Relaxed structures: Immm CsS(011) on C2/m As2Te3(201)

5 cells of CsS(011) on 3 of As2Te3(201), with [01-1] along [010]; the film is strained by +4.7% and +0.4% in the plane and −1.4% along its normal. The learned potential PET-MAD placed the film on the substrate, for up to three pairs of terminations. DFT then relaxed up to 6 Å on each side of the interface, with the rest of the substrate held and the rest of the film rigid, and the same atoms of each slab alone.

The interface (48 As, 40 Cs, 40 S and 72 Te atoms), relaxed in r2SCAN+rVV10:
200
Lattice="-12.0649 0 0 -6.0325 -12.8839 0 0 0 57.6" pbc="T T F"
Te -14.069 -12.171 7.119
Te -10.047 -12.171 7.119
Te -6.025 -12.171 7.119
Te -16.081 -8.785 7.677
Te -12.059 -8.785 7.677
Te -8.037 -8.785 7.677
Te -14.081 -5.152 8.377
Te -10.06 -5.152 8.377
Te -6.038 -5.152 8.377
As -12.053 -1.547 8.422
As -8.032 -1.547 8.422
As -4.01 -1.547 8.422
As -16.088 -11.185 8.962
As -12.067 -11.185 8.962
As -8.045 -11.185 8.962
As -14.078 -8.048 9.558
As -10.057 -8.048 9.558
As -6.035 -8.048 9.558
As -12.061 -4.759 10.159
As -8.04 -4.759 10.159
As -4.018 -4.759 10.159
Te -10.043 -1.137 10.165
Te -6.021 -1.137 10.165
Te -2 -1.137 10.165
Te -14.07 -10.426 10.853
Te -10.048 -10.426 10.853
Te -6.026 -10.426 10.853
Te -12.059 -7.056 11.446
Te -8.038 -7.056 11.446
Te -4.016 -7.056 11.446
Te -10.054 -3.829 12.766
Te -6.032 -3.829 12.766
Te -2.011 -3.829 12.766
Te -12.065 -0.462 13.409
Te -8.043 -0.462 13.409
Te -4.022 -0.462 13.409
As -14.076 -6.161 14.004
As -10.054 -6.161 14.004
As -6.032 -6.161 14.004
Te -16.087 -9.829 14.15
Te -12.065 -9.829 14.15
Te -8.043 -9.829 14.15
As -12.065 -2.903 14.687
As -8.043 -2.903 14.687
As -4.022 -2.903 14.687
As -16.087 -12.614 15.258
As -12.065 -12.614 15.258
As -8.043 -12.614 15.258
Te -12.065 -5.688 15.795
Te -8.043 -5.688 15.795
Te -4.022 -5.688 15.795
As -14.076 -9.356 15.941
As -10.054 -9.356 15.941
As -6.032 -9.356 15.941
Te -10.054 -2.171 16.536
Te -6.032 -2.171 16.536
Te -2.011 -2.171 16.536
Te -14.076 -11.688 17.179
Te -10.054 -11.688 17.179
Te -6.032 -11.688 17.179
Te -12.065 -8.456 18.447
Te -8.043 -8.456 18.447
Te -4.022 -8.456 18.447
Te -14.076 -5.089 19.089
Te -10.054 -5.089 19.089
Te -6.032 -5.089 19.089
As -16.087 -10.788 19.685
As -12.065 -10.788 19.685
As -8.043 -10.788 19.685
Te -12.065 -1.572 19.83
Te -8.043 -1.572 19.83
Te -4.022 -1.572 19.83
As -14.076 -7.53 20.367
As -10.054 -7.53 20.367
As -6.032 -7.53 20.367
As -12.065 -4.357 20.939
As -8.043 -4.357 20.939
As -4.022 -4.357 20.939
Te -14.076 -10.315 21.476
Te -10.054 -10.315 21.476
Te -6.032 -10.315 21.476
As -10.054 -1.099 21.621
As -6.032 -1.099 21.621
As -2.011 -1.099 21.621
Te -12.065 -6.798 22.217
Te -8.043 -6.798 22.217
Te -4.022 -6.798 22.217
Te -10.054 -3.431 22.86
Te -6.032 -3.431 22.86
Te -2.011 -3.431 22.86
Te -4.029 -0.2 24.134
Te -12.058 -0.19 24.154
Te -8.051 -0.207 24.153
Te -16.07 -9.712 24.782
Te -12.099 -9.701 24.776
Te -8.056 -9.715 24.752
Te -6.011 -6.251 25.415
Te -14.102 -6.242 25.432
Te -10.051 -6.248 25.392
As -12.056 -2.514 25.391
As -8.047 -2.521 25.419
As -4.04 -2.508 25.386
As -16.078 -12.135 26.057
As -12.098 -12.123 26.061
As -8.05 -12.117 26.07
As -10.068 -9.018 26.607
As -6.029 -8.999 26.644
As -14.091 -8.944 26.691
As -8.043 -5.798 27.131
As -12.055 -5.734 27.131
As -4.04 -5.757 27.188
Te -10.054 -2.085 27.199
Te -6.043 -2.057 27.196
Te -2.014 -2.048 27.157
Te -14.071 -11.379 27.921
Te -10.081 -11.416 27.91
Te -6.026 -11.413 27.92
Te -8.057 -8.042 28.45
Te -4.092 -8.002 28.509
Te -12.018 -7.937 28.493
Cs -2.249 -3.226 31.024
Cs -8.304 -0.674 31.085
Cs -8.207 -10.931 31.26
Cs -8.236 -5.651 31.307
S -16.527 -10.914 31.596
Cs -14.167 -8.354 31.597
S -4.487 -5.792 31.65
S -10.618 -3.18 31.62
S -4.521 -0.622 31.554
S -10.475 -8.31 31.671
S -3.239 -0.674 33.233
S -15.307 -11.032 33.314
S -3.25 -5.658 33.349
S -9.341 -3.125 33.304
S -9.207 -8.34 33.354
Cs -11.572 -10.969 33.678
Cs -5.568 -8.366 33.693
Cs -11.611 -5.738 33.718
Cs -5.615 -3.155 33.691
Cs -11.682 -0.613 33.69
Cs -15.374 -10.95 36.716
Cs -9.342 -8.373 36.716
Cs -3.309 -5.797 36.716
Cs -9.342 -3.22 36.716
Cs -3.309 -0.643 36.716
S -11.725 -10.913 37.226
S -5.692 -8.336 37.226
S -11.725 -5.76 37.226
S -5.692 -3.183 37.226
S -11.725 -0.606 37.226
S -10.316 -10.995 38.803
S -4.284 -8.418 38.803
S -10.316 -5.841 38.803
S -4.284 -3.264 38.803
S -10.316 -0.688 38.803
Cs -6.674 -10.951 39.309
Cs -12.707 -8.375 39.309
Cs -6.674 -5.798 39.309
Cs -12.707 -3.221 39.309
Cs -6.674 -0.644 39.309
Cs -10.488 -10.95 42.291
Cs -4.455 -8.373 42.291
Cs -10.488 -5.797 42.291
Cs -4.455 -3.22 42.291
Cs -10.488 -0.643 42.291
S -6.838 -10.913 42.801
S -12.871 -8.336 42.801
S -6.838 -5.76 42.801
S -12.871 -3.183 42.801
S -6.838 -0.606 42.801
S -5.43 -10.995 44.378
S -11.462 -8.418 44.378
S -5.43 -5.841 44.378
S -11.462 -3.264 44.378
S -5.43 -0.688 44.378
Cs -13.852 -10.951 44.884
Cs -7.82 -8.375 44.884
Cs -13.852 -5.798 44.884
Cs -7.82 -3.221 44.884
Cs -1.788 -0.644 44.884
Cs -5.613 -10.945 47.884
Cs -11.646 -8.368 47.884
Cs -5.613 -5.792 47.884
Cs -11.645 -3.215 47.884
Cs -5.613 -0.638 47.884
S -14.011 -10.945 48.331
S -7.978 -8.368 48.331
S -14.011 -5.791 48.331
S -7.978 -3.214 48.331
S -1.946 -0.638 48.331
S -12.685 -10.943 49.99
S -6.652 -8.366 49.99
S -12.685 -5.79 49.99
S -6.652 -3.213 49.99
S -0.62 -0.636 49.99
Cs -8.934 -10.944 50.428
Cs -14.967 -8.368 50.428
Cs -8.934 -5.791 50.428
Cs -2.902 -3.214 50.428
Cs -8.934 -0.637 50.428

The strained slab of Immm CsS(011) alone (40 Cs and 40 S atoms), relaxed in r2SCAN+rVV10:
80
Lattice="-12.0649 0 0 -6.0325 -12.8839 0 0 0 33.6" pbc="T T F"
Cs -8.325 -10.955 7.194
Cs -14.357 -8.379 7.198
Cs -8.328 -5.8 7.197
Cs -2.293 -3.221 7.201
Cs -8.327 -0.648 7.194
S -16.646 -10.955 7.6
S -10.611 -8.377 7.6
S -4.578 -5.8 7.6
S -10.615 -3.223 7.602
S -4.582 -0.644 7.601
S -15.322 -10.957 9.257
S -9.287 -8.379 9.258
S -3.254 -5.801 9.258
S -9.289 -3.222 9.258
S -3.26 -0.643 9.26
Cs -11.647 -10.95 9.722
Cs -5.607 -8.378 9.721
Cs -11.639 -5.802 9.722
Cs -5.609 -3.224 9.721
Cs -11.647 -0.646 9.722
Cs -15.442 -10.959 12.715
Cs -9.409 -8.382 12.715
Cs -3.377 -5.805 12.715
Cs -9.409 -3.228 12.715
Cs -3.377 -0.651 12.715
S -11.792 -10.922 13.225
S -5.76 -8.345 13.225
S -11.792 -5.768 13.225
S -5.76 -3.191 13.225
S -11.792 -0.615 13.225
S -10.384 -11.003 14.802
S -4.351 -8.426 14.802
S -10.384 -5.85 14.802
S -4.351 -3.273 14.802
S -10.384 -0.696 14.802
Cs -6.742 -10.96 15.309
Cs -12.774 -8.383 15.309
Cs -6.742 -5.806 15.309
Cs -12.774 -3.229 15.309
Cs -6.742 -0.653 15.309
Cs -10.555 -10.959 18.29
Cs -4.523 -8.382 18.29
Cs -10.555 -5.805 18.29
Cs -4.523 -3.228 18.29
Cs -10.555 -0.651 18.29
S -6.906 -10.922 18.8
S -12.938 -8.345 18.8
S -6.906 -5.768 18.8
S -12.938 -3.191 18.8
S -6.906 -0.615 18.8
S -5.497 -11.003 20.377
S -11.53 -8.426 20.377
S -5.497 -5.85 20.377
S -11.53 -3.273 20.377
S -5.497 -0.696 20.377
Cs -13.92 -10.96 20.884
Cs -7.888 -8.383 20.884
Cs -13.92 -5.806 20.884
Cs -7.888 -3.229 20.884
Cs -1.855 -0.653 20.884
Cs -5.681 -10.954 23.883
Cs -11.713 -8.377 23.883
Cs -5.681 -5.8 23.883
Cs -11.713 -3.223 23.883
Cs -5.681 -0.646 23.883
S -14.078 -10.953 24.331
S -8.046 -8.376 24.331
S -14.078 -5.799 24.331
S -8.046 -3.223 24.331
S -2.013 -0.646 24.331
S -12.752 -10.951 25.989
S -6.72 -8.375 25.989
S -12.752 -5.798 25.989
S -6.72 -3.221 25.989
S -0.687 -0.644 25.989
Cs -9.002 -10.953 26.427
Cs -15.034 -8.376 26.427
Cs -9.002 -5.799 26.427
Cs -2.969 -3.222 26.427
Cs -9.002 -0.646 26.427
